Relaxed structures from a DFT study of the gas-phase oxidative addition Rh(CH2CHCH2)(CO) + CH3CH2I → Rh(CH2CHCH2)(C2H5)I(CO)

They can include metastable forms and fragments. Learned potentials proposed many of the starting structures.

A free molecule (4 C, 5 H, 1 O and 1 Rh atoms, singlet), relaxed in ωB97X-D3(BJ):
11
pbc="F F F"
Rh 0.388 1.082 0.107
C -0.066 -0.868 0.584
H 0.892 -1.405 0.634
H -0.74 -1.077 1.421
C -0.642 -0.589 -0.699
H -1.728 -0.486 -0.809
C 0.221 -0.13 -1.703
H 1.251 -0.506 -1.754
H -0.193 0.264 -2.637
C 0.347 1.707 1.876
O 0.271 2.007 2.98

A free molecule (6 C, 10 H, 1 I, 1 O and 1 Rh atoms, singlet), relaxed in ωB97X-D3(BJ):
19
pbc="F F F"
Rh 0.241 -0.599 0.859
C -0.77 -0.76 -0.908
H -1.371 -1.676 -0.83
H 0.031 -0.948 -1.638
C -1.622 0.437 -1.28
H -2.112 0.249 -2.252
H -2.419 0.625 -0.544
H -1.036 1.362 -1.385
C 2.273 -0.263 0.183
H 2.705 -0.86 -0.623
H 2.775 -0.353 1.155
C 1.499 0.873 -0.114
H 1.249 1.078 -1.16
C 0.728 1.492 0.902
H 0.009 2.269 0.63
H 1.145 1.583 1.914
C -1.456 -0.646 1.73
O -2.464 -0.688 2.251
I 0.595 -3.173 1.11

The reactants' complex (6 C, 10 H, 1 I, 1 O and 1 Rh atoms, singlet), relaxed in ωB97X-D3(BJ):
19
pbc="F F F"
Rh -0.713 -0.57 -0.231
C -2.752 -1.128 -0.379
H -2.787 -2.106 0.118
H -3.547 -0.435 -0.088
C -2.201 -1.02 -1.683
H -2.488 -0.181 -2.326
C -1.057 -1.786 -2.002
H -0.955 -2.799 -1.593
H -0.546 -1.608 -2.953
C -0.922 0.461 1.307
O -1.084 1.103 2.246
C 2.294 2.081 0.931
H 1.222 2.273 0.782
H 2.836 2.448 0.047
H 2.628 2.66 1.808
C 2.557 0.605 1.166
H 2.028 0.216 2.045
H 3.627 0.373 1.259
I 1.859 -0.587 -0.455
